Relaxed structures from a DFT study of these cases:
- tricarbonyl(trimethylenemethane)ruthenium adsorbed on a full inhibitor layer of ethanol (bound by EtOH + OH* → C2H5O* + H2O; 4.1 per nm²) on amorphous TiO2 with 4.1 OH per nm²
- the reaction [C2H5O]* + Ru(tmm)(CO)3 → [C2H5O]Ru(tmm)(CO)2* + CO (Ru(tmm)(CO)3 = tricarbonyl(trimethylenemethane)ruthenium) at a full inhibitor layer of ethanol (bound by EtOH + OH* → C2H5O* + H2O; 4.1 per nm²) on amorphous TiO2 with 4.1 OH per nm²
- the reaction Ru(tmm)(CO)3 → Ru(tmm)(CO)2* + CO (Ru(tmm)(CO)3 = tricarbonyl(trimethylenemethane)ruthenium) at a full inhibitor layer of ethanol (bound by EtOH + OH* → C2H5O* + H2O; 4.1 per nm²) on amorphous TiO2 with 4.1 OH per nm²
- tricarbonyl(trimethylenemethane)ruthenium adsorbed on a full inhibitor layer of ethanol (bound by EtOH + OH* → C2H5O* + H2O; 4.1 per nm²), less one molecule per cell, on amorphous TiO2 with 4.1 OH per nm²
- the reaction O-H* + Ru(tmm)(CO)3 → O-Ru(CO)3(tmm·H)* (Ru(tmm)(CO)3 = tricarbonyl(trimethylenemethane)ruthenium) at a full inhibitor layer of ethanol (bound by EtOH + OH* → C2H5O* + H2O; 4.1 per nm²), less one molecule per cell, on amorphous TiO2 with 4.1 OH per nm²
- the reaction [C2H5O]* + Ru(tmm)(CO)3 → [C2H5O]Ru(tmm)(CO)2* + CO (Ru(tmm)(CO)3 = tricarbonyl(trimethylenemethane)ruthenium) at a full inhibitor layer of ethanol (bound by EtOH + OH* → C2H5O* + H2O; 4.1 per nm²), less one molecule per cell, on amorphous TiO2 with 4.1 OH per nm²
- the reaction Ru(tmm)(CO)3 → Ru(tmm)(CO)2* + CO (Ru(tmm)(CO)3 = tricarbonyl(trimethylenemethane)ruthenium) at a full inhibitor layer of ethanol (bound by EtOH + OH* → C2H5O* + H2O; 4.1 per nm²), less one molecule per cell, on amorphous TiO2 with 4.1 OH per nm²

They can include metastable forms and reference structures, such as a clean host or a free molecule. Learned potentials proposed many of the starting structures, and made any amorphous part.

A slab (C17H32O78RuTi36), relaxed in r2SCAN+rVV10 with the first 47 atoms held:
164
Lattice="13 0 0 -6.5 11.2583 0 0 0 30" pbc="T T F"
O 7.145 3.862 6
O -3.152 5.491 6.403
O 4.19 3.112 6.476
O 3.922 0.177 6.751
Ti 8.773 4.061 6.781
O -2.293 8.465 6.923
O 9.6 2.466 7.042
Ti 5.65 3.967 7.07
Ti -2.344 6.75 7.475
Ti 3.905 1.723 7.724
O 5.365 5.664 7.66
Ti -2.189 10.043 7.885
O -0.652 6.258 7.987
Ti 9.406 1.253 8.396
O 8.118 4.448 8.43
O 4.618 8.38 8.356
O 4.009 11.092 8.418
O 5.609 2.754 8.466
O 7.615 0.843 8.588
O 2.293 1.978 8.579
O -0.467 9.516 8.633
O -3.709 9.711 8.83
Ti 5.281 6.845 9.042
O 4.681 0.531 9.054
O -3.212 6.684 9.059
O 7.301 7.459 9.077
O 1.489 4.777 9.332
O 6.505 10.214 9.357
Ti 4.756 9.804 9.48
Ti 6.247 1.338 9.596
Ti 8.244 5.801 9.605
Ti 0.101 5.889 9.558
Ti -5.105 9.102 9.731
O 9.809 2.031 9.945
O 3.756 6.204 9.909
Ti 1.299 1.832 10.098
Ti 0.307 9.35 10.187
O 2.165 9.78 10.227
O -0.526 1.768 10.281
O 6.402 5.481 10.282
O 0.693 7.411 10.531
Ti 2.87 4.807 10.566
O -1.097 5.112 10.661
O 4.293 3.589 10.766
O 5.373 8.192 10.752
O -0.17 11.157 10.923
O 1.778 0.325 10.963
O 6.785 2.586 11.072
O 8.904 5.023 11.146
Ti 10.99 1.403 11.19
O 1.8 3.08 11.326
O -1.356 8.961 11.323
O 4.404 10.714 11.264
O -4.425 8.72 11.432
Ti 5.798 4.273 11.454
Ti -2.447 4.914 11.816
Ti 2.686 10.07 11.951
O 1.988 5.451 12.128
O 8.811 0.7 12.163
O 10.683 3.038 12.152
Ti -2.86 8.574 12.277
O 4.692 5.626 12.398
Ti 1.466 7.266 12.378
Ti 5.057 7.543 12.373
O 3.143 8.162 12.421
O 0.947 9.391 12.418
O -2.468 6.746 12.495
Ti 7.503 1.821 12.638
Ti 2.215 0.147 12.722
Ti -0.717 10.416 12.665
O -2.678 10.543 12.76
O 6.822 7.009 12.969
O 11.949 1.207 13.055
Ti 1.884 3.5 13.192
O 6.334 3.943 13.329
O 6.284 0.764 13.447
O 2.289 1.723 13.525
O 5.51 9.005 13.489
O -5.518 10.382 13.587
O -2.197 4.742 13.784
O 0.504 7.033 13.805
Ti -1.442 2.969 13.87
Ti 7.363 8.388 13.944
Ti 5.501 10.854 13.948
O 0.278 3.572 13.978
O -3.697 8.188 14.044
O 8.372 2.602 14.118
O 3.583 10.588 14.093
Ti 4.769 5.012 14.232
O -0.993 9.307 14.167
O 3.228 4.108 14.283
Ti -2.939 6.412 14.341
O 4.424 6.732 14.763
H 7.174 0.359 14.911
O 8.54 5.637 14.92
Ti 7.468 4.165 14.996
Ti -0.08 8.241 15.26
O 10.785 2.432 15.401
O 1.643 8.854 15.415
O 12.518 0.028 15.583
O 7.895 0.345 15.571
O -1.601 6.73 15.603
O 5.906 4.664 15.695
O 6.872 8.111 15.66
Ti 2.843 10.13 15.701
H 1.542 1.822 15.825
Ti 9.055 1.901 15.797
H 0.46 5.03 15.912
H -5.102 10.613 16.005
Ti 5.166 7.683 16.166
O 4.973 1.592 16.294
H -2.813 10.102 16.329
O 8.188 3.255 16.524
H -1.972 4.923 16.544
O 4.177 9.165 16.488
C -5.874 11.238 16.462
C 1.167 1.366 16.74
C -1.378 5.828 16.712
H -3.346 8.459 16.694
C 0.091 5.488 16.83
O -0.593 8.77 16.919
O 9.702 0.442 17.002
H 0.689 6.375 17.064
C -2.937 9.37 17.131
H 0.403 2.018 17.168
H 1.994 1.295 17.45
C 4.896 1.716 17.427
H 7.915 6.335 17.422
H -6.198 10.735 17.38
H 11.526 1.226 17.516
H -1.751 6.322 17.612
H 0.241 4.786 17.654
O 5.269 6.819 17.716
C -1.608 9.126 17.818
H -3.665 9.75 17.851
C 10.754 0.597 17.96
H 5.959 4.944 18.107
H 4.678 10.866 18.142
H -1.29 10.039 18.333
C 7.537 6.376 18.445
C 6.079 5.961 18.489
H -1.705 8.345 18.586
H 7.445 2.828 18.753
H 7.661 7.395 18.818
H 7.181 0.347 18.877
H 9.794 2.198 19.051
H 8.136 5.702 19.062
C 10.23 1.213 19.238
Ru 4.825 1.876 19.345
C 3.734 3.45 19.368
O 3.091 4.396 19.377
H 5.695 5.991 19.516
C 6.81 2.888 19.628
C 6.544 0.491 19.743
H 9.47 0.583 19.7
C 3.404 0.657 19.697
H 11.052 1.337 19.947
O -3.939 11.19 19.981
H 6.723 3.861 20.094
H -0.226 10.855 20.292
C 6.59 1.736 20.441
C 5.587 1.902 21.45
H 5.496 2.863 21.939
H 5.29 1.04 22.035

A slab (C17H32O78RuTi36), relaxed in r2SCAN+rVV10 with the first 47 atoms held:
164
Lattice="13 0 0 -6.5 11.2583 0 0 0 30" pbc="T T F"
O 7.145 3.862 6
O -3.152 5.491 6.403
O 4.19 3.112 6.476
O 3.922 0.177 6.751
Ti 8.773 4.061 6.781
O -2.293 8.465 6.923
O 9.6 2.466 7.042
Ti 5.65 3.967 7.07
Ti -2.344 6.75 7.475
Ti 3.905 1.723 7.724
O 5.365 5.664 7.66
Ti -2.189 10.043 7.885
O -0.652 6.258 7.987
Ti 9.406 1.253 8.396
O 8.118 4.448 8.43
O 4.618 8.38 8.356
O 4.009 11.092 8.418
O 5.609 2.754 8.466
O 7.615 0.843 8.588
O 2.293 1.978 8.579
O -0.467 9.516 8.633
O -3.709 9.711 8.83
Ti 5.281 6.845 9.042
O 4.681 0.531 9.054
O -3.212 6.684 9.059
O 7.301 7.459 9.077
O 1.489 4.777 9.332
O 6.505 10.214 9.357
Ti 4.756 9.804 9.48
Ti 6.247 1.338 9.596
Ti 8.244 5.801 9.605
Ti 0.101 5.889 9.558
Ti -5.105 9.102 9.731
O 9.809 2.031 9.945
O 3.756 6.204 9.909
Ti 1.299 1.832 10.098
Ti 0.307 9.35 10.187
O 2.165 9.78 10.227
O -0.526 1.768 10.281
O 6.402 5.481 10.282
O 0.693 7.411 10.531
Ti 2.87 4.807 10.566
O -1.097 5.112 10.661
O 4.293 3.589 10.766
O 5.373 8.192 10.752
O -0.17 11.157 10.923
O 1.778 0.325 10.963
O 6.787 2.58 11.071
O 8.9 5.019 11.146
Ti 10.991 1.405 11.193
O 1.799 3.081 11.326
O -1.364 8.968 11.307
O 4.396 10.716 11.264
O -4.416 8.74 11.434
Ti 5.8 4.271 11.452
Ti -2.45 4.921 11.815
Ti 2.687 10.067 11.949
O 10.692 3.043 12.146
O 2 5.45 12.128
O 8.811 0.695 12.178
Ti -2.854 8.591 12.287
O 4.706 5.636 12.4
Ti 1.47 7.263 12.369
Ti 5.063 7.554 12.378
O 3.145 8.168 12.427
O 0.941 9.392 12.418
O -2.488 6.758 12.489
Ti 7.505 1.822 12.643
Ti -0.719 10.429 12.647
Ti 2.204 0.147 12.726
O -2.675 10.571 12.75
O 6.825 7.026 12.978
O 11.937 1.2 13.077
Ti 1.888 3.501 13.19
O 6.337 3.932 13.321
O 6.289 0.759 13.459
O 2.282 1.724 13.528
O 5.509 9.02 13.494
O -5.515 10.387 13.616
O -2.202 4.755 13.775
O 0.496 7.003 13.78
Ti -1.435 2.982 13.867
O 0.285 3.587 13.977
Ti 7.357 8.398 13.968
Ti 5.491 10.858 13.993
O 8.385 2.605 14.109
O -3.708 8.203 14.057
O -1.043 9.258 14.112
Ti 4.776 5.011 14.227
O 3.585 10.583 14.161
O 3.237 4.105 14.279
Ti -2.954 6.424 14.336
O 4.424 6.726 14.781
H 7.204 0.352 14.911
O 8.528 5.647 14.912
Ti 7.478 4.163 14.993
Ti -0.099 8.235 15.211
O 10.805 2.473 15.404
O 1.611 8.854 15.394
O 12.527 0.012 15.629
O 7.906 0.354 15.589
O -1.615 6.737 15.593
O 5.91 4.653 15.685
O 6.855 8.104 15.683
Ti 9.078 1.913 15.794
Ti 2.822 10.116 15.76
H 1.586 1.767 15.853
H 0.47 5.079 15.879
H -5.106 10.569 16.095
Ti 5.163 7.65 16.198
H -2.544 9.606 16.375
O 8.209 3.269 16.512
H -1.963 4.919 16.521
O 4.156 9.115 16.527
C -5.878 11.22 16.521
C -1.381 5.832 16.695
C 1.181 1.347 16.773
C 0.092 5.512 16.806
O -0.702 8.82 16.846
O 9.78 0.483 16.953
H 0.674 6.404 17.065
H 0.411 2.022 17.152
C -1.983 9.249 17.25
H 7.892 6.261 17.441
H 6.773 10.747 17.446
H 1.987 1.29 17.508
H 0.248 4.792 17.613
H -1.755 6.315 17.6
H 11.541 1.227 17.689
O 5.25 6.757 17.75
H -2.542 8.399 17.668
H -1.315 11.202 17.867
C 10.696 0.625 18.032
H 5.921 4.849 18.057
O 1.753 9.749 18.111
C -1.857 10.351 18.284
H 4.565 10.885 18.284
C 6.051 5.846 18.486
C 7.512 6.247 18.465
H 3.037 6.227 18.649
H -2.847 10.686 18.603
H 7.649 7.241 18.896
H 9.65 2.275 18.961
H 8.102 5.531 19.041
C 1.622 9.006 18.972
C 10.017 1.278 19.219
H -1.316 9.996 19.163
H 1.825 5.151 19.532
H 5.668 5.835 19.513
H 9.169 0.683 19.561
C 2.473 6.019 19.551
H 4.295 7.916 19.884
H 10.724 1.38 20.045
O -1.386 6.955 20.017
C -0.306 7.298 20.19
Ru 1.509 7.833 20.463
C 3.012 6.435 20.807
C 3.723 7.676 20.774
H 4.066 8.105 21.707
C 1.17 9.207 21.748
C 2.145 6.256 21.93
H 1.496 5.39 21.955
O 0.992 10.014 22.539
H 2.449 6.653 22.891

A slab (C17H32O78RuTi36), relaxed in r2SCAN+rVV10 with the first 47 atoms held:
164
Lattice="13 0 0 -6.5 11.2583 0 0 0 30" pbc="T T F"
O 7.145 3.862 6
O -3.152 5.491 6.403
O 4.19 3.112 6.476
O 3.922 0.177 6.751
Ti 8.773 4.061 6.781
O -2.293 8.465 6.923
O 9.6 2.466 7.042
Ti 5.65 3.967 7.07
Ti -2.344 6.75 7.475
Ti 3.905 1.723 7.724
O 5.365 5.664 7.66
Ti -2.189 10.043 7.885
O -0.652 6.258 7.987
Ti 9.406 1.253 8.396
O 8.118 4.448 8.43
O 4.618 8.38 8.356
O 4.009 11.092 8.418
O 5.609 2.754 8.466
O 7.615 0.843 8.588
O 2.293 1.978 8.579
O -0.467 9.516 8.633
O -3.709 9.711 8.83
Ti 5.281 6.845 9.042
O 4.681 0.531 9.054
O -3.212 6.684 9.059
O 7.301 7.459 9.077
O 1.489 4.777 9.332
O 6.505 10.214 9.357
Ti 4.756 9.804 9.48
Ti 6.247 1.338 9.596
Ti 8.244 5.801 9.605
Ti 0.101 5.889 9.558
Ti -5.105 9.102 9.731
O 9.809 2.031 9.945
O 3.756 6.204 9.909
Ti 1.299 1.832 10.098
Ti 0.307 9.35 10.187
O 2.165 9.78 10.227
O -0.526 1.768 10.281
O 6.402 5.481 10.282
O 0.693 7.411 10.531
Ti 2.87 4.807 10.566
O -1.097 5.112 10.661
O 4.293 3.589 10.766
O 5.373 8.192 10.752
O -0.17 11.157 10.923
O 1.778 0.325 10.963
O 6.784 2.582 11.075
O 8.903 5.024 11.148
Ti 10.99 1.404 11.19
O 1.803 3.075 11.331
O -1.376 8.974 11.289
O 4.401 10.715 11.269
O -4.393 8.731 11.43
Ti 5.797 4.272 11.454
Ti -2.45 4.924 11.819
Ti 2.683 10.071 11.953
O 10.69 3.043 12.142
O 1.99 5.446 12.123
O 8.807 0.708 12.165
Ti -2.839 8.59 12.306
O 4.695 5.629 12.397
Ti 1.475 7.261 12.369
Ti 5.058 7.545 12.375
O 3.146 8.171 12.419
O 0.942 9.404 12.422
O -2.473 6.752 12.511
Ti 7.503 1.828 12.645
Ti -0.727 10.432 12.631
Ti 2.189 0.148 12.728
O -2.685 10.586 12.751
O 6.819 7.017 12.986
O 11.93 1.2 13.068
Ti 1.863 3.496 13.194
O 6.33 3.938 13.329
O 6.283 0.755 13.451
O 5.488 8.996 13.512
O 2.227 1.718 13.552
O -5.54 10.37 13.587
O -2.244 4.731 13.786
O 0.532 7.029 13.795
Ti -1.461 2.969 13.869
O 0.249 3.601 13.97
Ti 7.346 8.386 13.984
O -1.089 9.187 14.027
Ti 5.471 10.843 13.958
O 8.373 2.609 14.122
O -3.721 8.182 14.075
O 3.551 10.571 14.107
Ti 4.756 5.012 14.228
O 3.217 4.102 14.274
Ti -2.953 6.412 14.354
O 4.393 6.727 14.762
H 7.167 0.389 14.869
O 8.53 5.642 14.948
Ti 7.459 4.17 14.999
Ti -0.162 8.248 15.221
O 10.775 2.419 15.404
O 7.869 0.366 15.549
O 1.535 8.874 15.513
O -1.563 6.676 15.582
O 6.003 11.255 15.594
O 5.897 4.678 15.69
O 6.832 8.101 15.695
Ti 2.791 10.123 15.715
Ti 9.045 1.901 15.81
H 1.079 2.155 15.918
H 0.715 5.279 15.881
H -4.996 10.962 15.895
H -2.597 9.883 15.961
O 4.732 1.832 16.123
Ti 5.119 7.67 16.179
C 0.638 0.113 16.43
O 8.168 3.253 16.525
H -1.688 4.808 16.457
O 4.12 9.152 16.491
C -1.232 5.781 16.667
O -0.921 8.973 16.718
C 0.876 1.559 16.808
C 0.269 5.656 16.801
C -2.187 9.561 16.929
O 9.632 0.41 17.02
H -3.397 7.762 17.02
H 0.732 6.614 17.068
C 4.686 1.868 17.264
H 0.008 1.979 17.319
H -6.029 10.741 17.312
H 1.741 1.633 17.469
H 7.773 6.181 17.511
H -2.03 10.455 17.54
H 0.51 4.966 17.613
H -1.681 6.192 17.575
C -3.162 8.635 17.628
H 11.553 0.241 17.73
O 5.158 6.78 17.715
H -4.102 9.158 17.812
C 10.555 0.446 18.111
H 10.768 2.598 18.137
H 5.737 4.869 18.117
H 6.991 0.327 18.361
C 5.892 5.876 18.512
C 7.366 6.222 18.523
H 7.297 2.796 18.614
H -2.764 8.301 18.589
C 10.498 1.784 18.816
H 3.783 10.895 18.794
H 7.524 7.228 18.916
H 7.919 5.514 19.144
Ru 4.692 1.799 19.187
H 9.5 1.977 19.214
C 6.402 0.342 19.271
C 3.243 0.583 19.428
C 6.705 2.727 19.519
C 3.641 3.367 19.489
H 5.472 5.917 19.524
H 11.206 1.795 19.647
O -4.122 11.119 19.639
O 3.018 4.312 19.664
H -0.37 10.634 19.678
H 6.66 3.617 20.134
C 6.505 1.462 20.153
C 5.557 1.484 21.227
H 5.268 0.547 21.686
H 5.513 2.359 21.863

A slab (C10H26O75Ti36), relaxed in r2SCAN+rVV10 with the first 47 atoms held:
147
Lattice="13 0 0 -6.5 11.2583 0 0 0 27.5" pbc="T T F"
O 7.145 3.862 6
O -3.152 5.491 6.403
O 4.19 3.112 6.476
O 3.922 0.177 6.751
Ti 8.773 4.061 6.781
O -2.293 8.465 6.923
O 9.6 2.466 7.042
Ti 5.65 3.967 7.069
Ti -2.344 6.75 7.476
Ti 3.905 1.723 7.724
O 5.365 5.664 7.66
Ti -2.189 10.043 7.885
O -0.652 6.258 7.987
Ti 9.406 1.253 8.396
O 8.118 4.448 8.43
O 4.618 8.38 8.356
O 4.009 11.092 8.418
O 5.609 2.754 8.466
O 7.615 0.843 8.588
O 2.293 1.978 8.579
O -0.467 9.516 8.633
O -3.709 9.711 8.83
Ti 5.281 6.845 9.042
O 4.681 0.531 9.054
O -3.212 6.684 9.059
O 7.301 7.459 9.077
O 1.489 4.777 9.332
O 6.505 10.214 9.357
Ti 4.756 9.804 9.48
Ti 6.247 1.338 9.596
Ti 8.244 5.801 9.605
Ti 0.101 5.889 9.558
Ti -5.105 9.102 9.731
O 9.809 2.031 9.945
O 3.756 6.204 9.909
Ti 1.299 1.832 10.098
Ti 0.307 9.35 10.187
O 2.165 9.78 10.227
O -0.526 1.768 10.281
O 6.402 5.481 10.282
O 0.693 7.411 10.531
Ti 2.87 4.807 10.566
O -1.097 5.112 10.661
O 4.293 3.589 10.766
O 5.373 8.192 10.752
O -0.17 11.157 10.923
O 1.778 0.325 10.963
O 6.789 2.587 11.063
O 8.907 5.022 11.145
Ti 10.99 1.404 11.191
O 1.799 3.08 11.328
O -1.357 8.962 11.33
O 4.403 10.717 11.262
O -4.43 8.723 11.434
Ti 5.799 4.271 11.451
Ti -2.445 4.915 11.819
Ti 2.688 10.069 11.953
O 1.987 5.451 12.129
O 8.808 0.697 12.166
O 10.685 3.04 12.156
Ti -2.867 8.575 12.278
O 4.695 5.627 12.395
Ti 1.463 7.265 12.376
Ti 5.058 7.543 12.373
O 3.143 8.157 12.421
O 0.947 9.392 12.417
O -2.475 6.749 12.496
Ti 7.5 1.823 12.631
Ti 2.212 0.142 12.724
Ti -0.718 10.419 12.661
O -2.679 10.54 12.765
O 6.823 7.002 12.98
O 11.953 1.207 13.058
Ti 1.885 3.496 13.193
O 6.338 3.937 13.32
O 6.27 0.776 13.439
O 2.289 1.718 13.527
O 5.521 9.003 13.483
O -5.512 10.38 13.605
O -2.184 4.75 13.788
O 0.483 7.031 13.794
Ti -1.44 2.97 13.874
Ti 5.509 10.852 13.948
O 0.282 3.568 13.986
O -3.696 8.194 14.05
Ti 7.359 8.378 13.959
O 8.376 2.602 14.108
O 3.597 10.572 14.079
Ti 4.775 5.009 14.224
O -0.974 9.334 14.188
O 3.236 4.102 14.275
Ti -2.938 6.417 14.345
O 4.424 6.726 14.765
H 7.199 0.335 14.856
O 8.545 5.64 14.921
Ti 7.478 4.162 14.992
Ti -0.071 8.246 15.258
O 10.783 2.431 15.4
O 1.668 8.829 15.378
O 7.908 0.323 15.528
O 12.498 0.013 15.596
O -1.617 6.767 15.618
O 5.912 4.656 15.682
O 6.863 8.09 15.674
Ti 2.856 10.108 15.685
Ti 9.052 1.891 15.787
H 1.542 1.776 15.871
H 0.354 4.977 15.937
H -5.139 10.574 16.066
Ti 5.162 7.649 16.188
H -2.633 10.352 16.438
O 8.19 3.247 16.51
O 4.174 9.135 16.5
C -5.915 11.212 16.499
H -2.071 5.01 16.617
C -1.426 5.887 16.748
C 1.133 1.336 16.781
H -3.26 8.746 16.828
C 0.024 5.472 16.851
O -0.523 8.785 16.929
O 9.698 0.42 16.973
H 0.67 6.333 17.052
H 0.358 1.999 17.168
C -2.771 9.629 17.245
H 6.731 10.718 17.411
H 1.935 1.269 17.519
H 7.87 6.177 17.465
H -1.756 6.427 17.639
H 11.447 1.247 17.659
H 0.15 4.78 17.686
O 5.246 6.753 17.724
C -1.433 9.279 17.869
C 10.658 0.58 18.016
H -3.433 10.064 17.998
H 5.859 4.845 18.114
H 4.599 10.858 18.211
H -0.99 10.17 18.333
C 6.01 5.855 18.504
C 7.482 6.215 18.484
H -1.565 8.536 18.669
H 7.639 7.222 18.875
H 9.54 2.117 19.046
H 8.046 5.506 19.095
C 9.989 1.142 19.252
H 5.615 5.895 19.526
H 9.204 0.472 19.605
H 10.723 1.266 20.051

A slab (C10H26O75Ti36), relaxed in r2SCAN+rVV10 with the first 47 atoms held:
147
Lattice="13 0 0 -6.5 11.2583 0 0 0 27.5" pbc="T T F"
O 7.145 3.862 6
O -3.152 5.491 6.403
O 4.19 3.112 6.476
O 3.922 0.177 6.751
Ti 8.773 4.061 6.781
O -2.293 8.465 6.923
O 9.6 2.466 7.042
Ti 5.65 3.967 7.069
Ti -2.344 6.75 7.476
Ti 3.905 1.723 7.724
O 5.365 5.664 7.66
Ti -2.189 10.043 7.885
O -0.652 6.258 7.987
Ti 9.406 1.253 8.396
O 8.118 4.448 8.43
O 4.618 8.38 8.356
O 4.009 11.092 8.418
O 5.609 2.754 8.466
O 7.615 0.843 8.588
O 2.293 1.978 8.579
O -0.467 9.516 8.633
O -3.709 9.711 8.83
Ti 5.281 6.845 9.042
O 4.681 0.531 9.054
O -3.212 6.684 9.059
O 7.301 7.459 9.077
O 1.489 4.777 9.332
O 6.505 10.214 9.357
Ti 4.756 9.804 9.48
Ti 6.247 1.338 9.596
Ti 8.244 5.801 9.605
Ti 0.101 5.889 9.558
Ti -5.105 9.102 9.731
O 9.809 2.031 9.945
O 3.756 6.204 9.909
Ti 1.299 1.832 10.098
Ti 0.307 9.35 10.187
O 2.165 9.78 10.227
O -0.526 1.768 10.281
O 6.402 5.481 10.282
O 0.693 7.411 10.531
Ti 2.87 4.807 10.566
O -1.097 5.112 10.661
O 4.293 3.589 10.766
O 5.373 8.192 10.752
O -0.17 11.157 10.923
O 1.778 0.325 10.963
O 6.788 2.584 11.07
O 8.907 5.028 11.148
Ti 10.989 1.407 11.192
O 1.804 3.074 11.33
O -1.364 8.971 11.315
O 4.404 10.717 11.269
O -4.41 8.725 11.428
Ti 5.799 4.27 11.453
Ti -2.446 4.925 11.823
Ti 2.683 10.073 11.954
O 1.987 5.447 12.125
O 8.803 0.707 12.168
O 10.681 3.047 12.152
Ti -2.857 8.586 12.294
O 4.692 5.625 12.387
Ti 1.471 7.26 12.371
Ti 5.057 7.54 12.375
O 3.141 8.164 12.413
O 0.944 9.401 12.422
O -2.475 6.757 12.506
Ti 7.503 1.837 12.646
Ti -0.723 10.429 12.644
Ti 2.195 0.14 12.724
O -2.683 10.565 12.763
O 6.818 7.005 12.982
O 11.936 1.207 13.06
Ti 1.871 3.484 13.194
O 6.327 3.931 13.328
O 6.275 0.772 13.445
O 5.493 8.983 13.522
O 2.241 1.705 13.551
O -5.539 10.364 13.576
O -2.202 4.752 13.792
O 0.509 7.021 13.796
Ti -1.458 2.975 13.873
Ti 5.493 10.844 13.938
O 0.262 3.58 13.975
Ti 7.348 8.372 13.984
O 8.374 2.618 14.122
O -3.707 8.198 14.063
O -1.027 9.273 14.119
O 3.573 10.569 14.081
Ti 4.757 5.006 14.219
O 3.227 4.081 14.27
Ti -2.946 6.425 14.354
O 4.369 6.725 14.733
H 7.197 0.368 14.836
O 8.54 5.645 14.924
Ti 7.46 4.181 15.01
Ti -0.1 8.247 15.23
O 10.773 2.432 15.405
O 1.621 8.846 15.441
O 7.9 0.347 15.516
O 12.509 0.007 15.577
O -1.601 6.759 15.613
O 5.896 4.711 15.679
O 6.852 8.079 15.69
Ti 2.825 10.127 15.685
Ti 9.043 1.907 15.808
H 0.434 5.035 15.868
H -2.312 10.798 15.916
H -4.995 10.935 15.864
H 1.118 2.128 15.98
Ti 5.114 7.658 16.14
C 0.646 0.076 16.415
O 8.168 3.258 16.52
O 4.171 9.153 16.476
H -1.974 4.995 16.627
C -1.348 5.888 16.737
C 0.904 1.504 16.847
C 0.116 5.515 16.792
O -0.665 8.843 16.867
O 9.657 0.407 16.998
H 0.745 6.394 16.98
H -2.708 8.621 17.023
C -2.183 10.711 16.997
H 5.144 0.099 17.299
H -6.026 10.671 17.271
H 0.038 1.918 17.367
C -1.899 9.272 17.389
H 1.766 1.543 17.515
H -3.095 11.059 17.486
H 0.287 4.826 17.622
H -1.659 6.424 17.638
H 11.563 0.233 17.745
O 5.04 6.813 17.717
C 10.558 0.452 18.102
H 10.806 2.598 18.106
H -1.865 9.172 18.482
C 10.498 1.8 18.787
H 3.767 10.914 18.795
C 4.739 7.217 19.035
H 3.762 7.717 19.045
H 5.859 9.056 18.986
H 9.487 2.016 19.139
H 6.788 7.657 19.549
H 11.172 1.813 19.646
H 4.659 6.313 19.649
C 5.81 8.141 19.582
H 5.589 8.415 20.616
